Relaxed crystal structures

PbAu2F8 (I422), relaxed in HSE06:
{"group": "I422", "cell": {"a": 5.878, "c": 11.197}, "sites": [["Pb", "2a", 0, 0, 0], ["Au", "4d", 0, 0.5, 0.25], ["F", "16k", 0.1571, 0.3276, 0.8706]]}

Pb2HfF8 (Pnma), relaxed in HSE06:
{"group": "Pnma", "cell": {"a": 9.946, "b": 5.601, "c": 11.623}, "sites": [["Hf", "4c", 0.2636, 0.25, 0.1467], ["Pb", "4c", 0.158, 0.25, 0.4491], ["Pb", "4c", 0.018, 0.25, 0.8244], ["F", "8d", 0.3984, -0.0248, 0.1537], ["F", "8d", 0.1452, 0.0187, 0.2505], ["F", "8d", 0.1589, 0.0109, 0.0394], ["F", "4c", 0.3468, 0.25, 0.3188], ["F", "4c", 0.3699, 0.25, 0.9896]]}

Pb2HfF8 (Pnma), relaxed in r2SCAN:
{"group": "Pnma", "cell": {"a": 9.567, "b": 5.461, "c": 11.604}, "sites": [["Hf", "4c", 0.2586, 0.25, 0.1405], ["Pb", "4c", 0.1497, 0.25, 0.4402], ["Pb", "4c", 0.032, 0.25, 0.8332], ["F", "8d", 0.4061, -0.018, 0.1408], ["F", "8d", 0.1475, 0.0104, 0.2483], ["F", "8d", 0.1426, 0.0057, 0.038], ["F", "4c", 0.356, 0.25, 0.3133], ["F", "4c", 0.3526, 0.25, 0.9746]]}

Ba2HfF8 (Pnma), relaxed in HSE06:
{"group": "Pnma", "cell": {"a": 9.902, "b": 5.667, "c": 11.856}, "sites": [["Hf", "4c", 0.2591, 0.25, 0.1403], ["Ba", "4c", 0.1368, 0.25, 0.4404], ["Ba", "4c", 0.0461, 0.25, 0.8403], ["F", "8d", 0.4024, -0.0131, 0.1394], ["F", "8d", 0.1527, 0.0181, 0.2423], ["F", "8d", 0.1484, 0.0203, 0.0342], ["F", "4c", 0.356, 0.25, 0.3066], ["F", "4c", 0.3591, 0.25, 0.9779]]}

Lu2HgF8 (C2/m), relaxed in HSE06:
{"group": "C2/m", "cell": {"a": 6.788, "b": 9.784, "c": 4.294, "beta": 103.12}, "sites": [["Hg", "2a", 0, 0, 0], ["Lu", "4h", 0, 0.3168, 0.5], ["F", "8j", 0.1979, 0.1363, 0.5899], ["F", "4i", 0.3789, 0, 0.2094], ["F", "4g", 0, 0.2295, 0]]}

Lu2HgF8 (Cm), relaxed in HSE06:
{"group": "Cm", "cell": {"a": 6.856, "b": 9.9, "c": 4.27, "beta": 103.94}, "sites": [["Lu", "4b", 0, 0.1815, 0], ["Hg", "2a", 0.4877, 0, 0.6196], ["F", "2a", 0.1263, 0, 0.2901], ["F", "2a", 0.8846, 0, 0.7109], ["F", "4b", 0.1928, 0.3637, 0.0611], ["F", "4b", 0.2996, 0.138, 0.9012], ["F", "4b", 0.4932, 0.2344, 0.4921]]}

Hg2HfF8 (Cc), relaxed in HSE06:
{"group": "Cc", "cell": {"a": 6.839, "b": 9.928, "c": 8.846, "beta": 102.6}, "sites": [["Hf", "4a", 0, 0.2085, 0], ["Hg", "4a", -0.0004, 0.1573, 0.5001], ["Hg", "4a", 0.4656, -0.0142, 0.2954], ["F", "4a", 0.1089, 0.0516, 0.1442], ["F", "4a", 0.9035, 0.0479, 0.8601], ["F", "4a", 0.1913, 0.3783, 0.0328], ["F", "4a", 0.7148, 0.1623, 0.035], ["F", "4a", 0.2716, 0.1576, 0.9351], ["F", "4a", 0.8221, 0.3891, 0.9822], ["F", "4a", 0.0142, 0.2807, 0.2336], ["F", "4a", 0.9704, 0.2949, 0.773]]}

YbLu2F8 (Cm), relaxed in HSE06:
{"group": "Cm", "cell": {"a": 6.823, "b": 10.06, "c": 4.21, "beta": 102.73}, "sites": [["Lu", "4b", 0, 0.1791, 0], ["Yb", "2a", 0.4919, 0, 0.6007], ["F", "2a", 0.1256, 0, 0.2897], ["F", "2a", 0.88, 0, 0.7108], ["F", "4b", 0.1881, 0.3634, 0.0582], ["F", "4b", 0.3054, 0.137, 0.9115], ["F", "4b", 0.4944, 0.2448, 0.4944]]}

Lu2HgF8 (Cmcm), relaxed in HSE06:
{"group": "Cmcm", "cell": {"a": 7.301, "b": 11.83, "c": 8.547}, "sites": [["Hg", "4c", 0, 0.9855, 0.25], ["Lu", "4c", 0, 0.3519, 0.25], ["Lu", "4c", 0, 0.6648, 0.25], ["F", "4a", 0, 0, 0], ["F", "8f", 0, 0.3488, -0.0015], ["F", "4c", 0, 0.1775, 0.25], ["F", "8g", 0.1696, 0.5126, 0.25], ["F", "8g", 0.1977, 0.8007, 0.25]]}

Lu2HgF8 (Ama2), relaxed in HSE06:
{"group": "Ama2", "cell": {"a": 8.601, "b": 12.1, "c": 6.955}, "sites": [["Lu", "4b", 0.25, 0.0043, 0.352], ["Hg", "4b", 0.25, 0.165, 0.8222], ["Lu", "4b", 0.25, 0.8207, 0.7996], ["F", "4b", 0.25, 0.3358, -0.0284], ["F", "4b", 0.25, 0.6746, 0.9901], ["F", "4b", 0.25, 0.9916, 0.6826], ["F", "4b", 0.25, 0.1461, 0.1515], ["F", "4b", 0.25, 0.9118, 0.0784], ["F", "4a", 0, 0, 0.3548], ["F", "8c", -0.0062, 0.1777, 0.8012]]}

PbLu2F8 (Cm), relaxed in HSE06:
{"group": "Cm", "cell": {"a": 6.915, "b": 10.305, "c": 4.23, "beta": 100.76}, "sites": [["Lu", "4b", 0, 0.1764, 0], ["Pb", "2a", 0.4916, 0, 0.6], ["F", "2a", 0.1145, 0, 0.2785], ["F", "2a", 0.8917, 0, 0.7247], ["F", "4b", 0.1859, 0.359, 0.047], ["F", "4b", 0.3087, 0.1393, 0.9183], ["F", "4b", 0.4936, 0.2577, 0.4949]]}

PbLu2F8 (P21/m), relaxed in HSE06:
{"group": "P2_1/m", "cell": {"a": 6.918, "b": 10.304, "c": 4.23, "beta": 100.43}, "sites": [["Pb", "2e", 0.7498, 0.25, 0.1026], ["Lu", "4f", 0.75, 0.5737, 0.5009], ["F", "4f", 0.9354, 0.3888, 0.5449], ["F", "4f", 0.5585, 0.3922, 0.4137], ["F", "2e", 0.1415, 0.25, 0.2209], ["F", "2e", 0.3639, 0.25, 0.772], ["F", "4f", 0.757, 0.5081, 0.0004]]}

PbLu2F8 (P-1), relaxed in HSE06:
{"group": "P-1", "cell": {"a": 7.034, "b": 6.782, "c": 6.987, "alpha": 87.5, "beta": 85.51, "gamma": 117.93}, "sites": [["Pb", "2i", 0.6501, 0.9726, 0.2424], ["Lu", "2i", 0.9372, 0.592, 0.2674], ["Lu", "2i", 0.3153, 0.3114, 0.2274], ["F", "2i", 0.2691, 0.61, 0.2306], ["F", "2i", 0.5941, 0.2942, 0.3413], ["F", "2i", 0.0345, 0.9775, 0.2376], ["F", "2i", 0.4004, 0.0876, 0.0791], ["F", "2i", 0.932, 0.3043, 0.0679], ["F", "2i", 0.6701, 0.6041, 0.0938], ["F", "2i", -0.0763, 0.3002, 0.4563], ["F", "2i", 0.7241, 0.6821, 0.4672]]}
